Relaxed surfaces of La2InO2 (I4/mmm)

Miller indices refer to the conventional cell with roughly a = 4.0 Å, c = 14.7 Å. A slab's termination, or an adsorbate's site, needn't be the most stable one. Unless it was free, the lattice is the bulk crystal's, which may come from another functional.

A (001) slab (8 In, 16 La and 16 O atoms, net moment 2 μB), relaxed in r2SCAN:
40
Lattice="5.8247 0 0 0 11.6501 0 0 0 29.6547" pbc="T T F"
In 2.912 2.487 7.932
In 0 0.45 7.957
La 2.912 5.681 10.147
La 0 8.873 10.141
La 2.912 0.091 10.254
La 0 2.834 10.258
O 1.457 7.28 11.025
O 4.368 7.28 11.025
O 1.446 4.38 11.311
O 4.378 4.38 11.311
O 1.462 10.184 11.297
O 4.362 10.184 11.297
O 1.453 1.453 11.489
O 4.371 1.453 11.489
La 0 5.915 12.487
La 2.912 8.652 12.479
La 2.912 2.968 12.651
La 0 11.587 12.653
In 0 3.124 14.827
In 2.912 5.898 14.827
In 0 8.67 14.827
In 2.912 11.433 14.827
La 2.912 2.968 17.003
La 0 11.587 17.002
La 0 5.915 17.167
La 2.912 8.652 17.176
O 1.453 1.453 18.166
O 4.371 1.453 18.166
O 1.446 4.38 18.343
O 4.378 4.38 18.343
O 1.462 10.184 18.358
O 4.362 10.184 18.358
O 1.457 7.28 18.63
O 4.368 7.28 18.63
La 2.912 0.091 19.401
La 0 2.834 19.397
La 2.912 5.681 19.507
La 0 8.873 19.513
In 0 0.45 21.698
In 2.912 2.487 21.723

A (105) slab (10 In, 20 La and 20 O atoms), relaxed in r2SCAN with the first 20 atoms held:
50
Lattice="8.2376 0 0 -2.06 12.4552 0 0 0 27.2263" pbc="T T F"
La 0 2.643 11.704
La 4.119 2.643 11.704
O 0 0.269 11.875
O 4.119 0.269 11.875
In 2.059 5.645 12.455
In 6.178 5.645 12.455
O 0 11.021 13.034
O 4.118 11.021 13.034
La 0 8.647 13.205
La 4.119 8.647 13.205
La 2.059 11.693 14.021
La 6.178 11.693 14.021
O 2.059 9.319 14.192
O 6.178 9.319 14.192
In 2.06 2.24 14.772
In 6.178 2.24 14.772
O 0 7.616 15.351
O 4.119 7.616 15.351
La 0 5.241 15.522
La 4.119 5.241 15.522
O 2.061 5.42 8.499
O 6.18 5.407 8.487
La 2.068 3.19 8.616
La 6.172 3.172 8.61
In 4.128 9.699 8.571
O 0 3.62 9.422
O 4.121 3.637 9.434
La 4.127 6.073 9.445
La -0.006 6.031 9.475
In 1.872 8.936 10.206
In 6.371 8.926 10.204
O 2.063 1.862 10.512
O 6.177 1.924 10.548
La 0 12.013 10.971
La 4.118 12.069 10.99
La 6.179 8.271 16.237
La 2.059 8.327 16.256
O 2.056 6.023 16.714
O 6.179 5.959 16.677
In 0.185 11.405 17.019
In 3.925 11.414 17.022
La -0.007 1.811 17.783
La 4.123 1.853 17.756
O -0.003 4.247 17.792
O 4.119 4.264 17.803
La 2.051 4.695 18.61
La 6.184 4.714 18.618
O 2.057 2.465 18.73
O 6.177 2.479 18.738
In 6.167 10.641 18.656

A (105) slab (10 In, 20 La and 20 O atoms), relaxed in r2SCAN with the first 20 atoms held:
50
Lattice="8.2376 0 0 -2.06 12.4552 0 0 0 27.2263" pbc="T T F"
La 0 2.643 11.704
La 4.119 2.643 11.704
O 0 0.269 11.875
O 4.119 0.269 11.875
In 2.059 5.645 12.455
In 6.178 5.645 12.455
O 0 11.021 13.034
O 4.118 11.021 13.034
La 0 8.647 13.205
La 4.119 8.647 13.205
La 2.059 11.693 14.021
La 6.178 11.693 14.021
O 2.059 9.319 14.192
O 6.178 9.319 14.192
In 2.06 2.24 14.772
In 6.178 2.24 14.772
O 0 7.616 15.351
O 4.119 7.616 15.351
La 0 5.241 15.522
La 4.119 5.241 15.522
O 2.055 5.352 8.448
O 6.182 5.353 8.513
La 2.065 3.118 8.608
La 6.172 3.118 8.595
In 4.114 9.429 8.641
O -0.006 3.605 9.439
O 4.126 3.611 9.449
La 0.024 6.018 9.396
La 4.098 6.04 9.409
In 1.836 8.946 10.27
In 6.409 8.962 10.252
O 2.059 1.879 10.543
O 6.178 1.935 10.592
La 0.002 11.984 10.976
La 4.116 12.021 10.976
La 6.18 8.318 16.25
La 2.057 8.355 16.251
O 6.178 5.948 16.635
O 2.06 6.006 16.684
In 0.221 11.393 16.955
In 3.889 11.376 16.974
La 0.021 1.842 17.816
La 4.095 1.865 17.832
O -0.007 4.271 17.776
O 4.125 4.279 17.787
La 2.053 4.766 18.618
La 6.184 4.766 18.633
In 6.182 10.911 18.587
O 6.174 2.532 18.714
O 2.064 2.53 18.777

A (001) slab (4 In, 8 La and 8 O atoms, net moment 1.8 μB), relaxed in r2SCAN with the first 8 atoms held:
20
Lattice="5.8247 0 0 0 5.8251 0 0 0 27.3456" pbc="T T F"
In 0 0 12.518
In 2.912 2.913 12.518
La 2.912 0 14.827
La 0 2.913 14.827
O 1.456 1.456 16.022
O 4.369 1.456 16.022
O 1.456 4.369 16.022
O 4.369 4.369 16.022
La 0 0 7.956
La 2.913 2.912 8.041
O 1.449 1.431 9.007
O 4.376 1.431 9.008
O 1.448 4.394 9.007
O 4.376 4.394 9.008
La 2.912 0 10.375
La 0 2.912 10.351
La 2.912 2.911 17.148
La 0 5.824 17.181
In 2.533 0.036 19.602
In 1.367 2.961 20.114
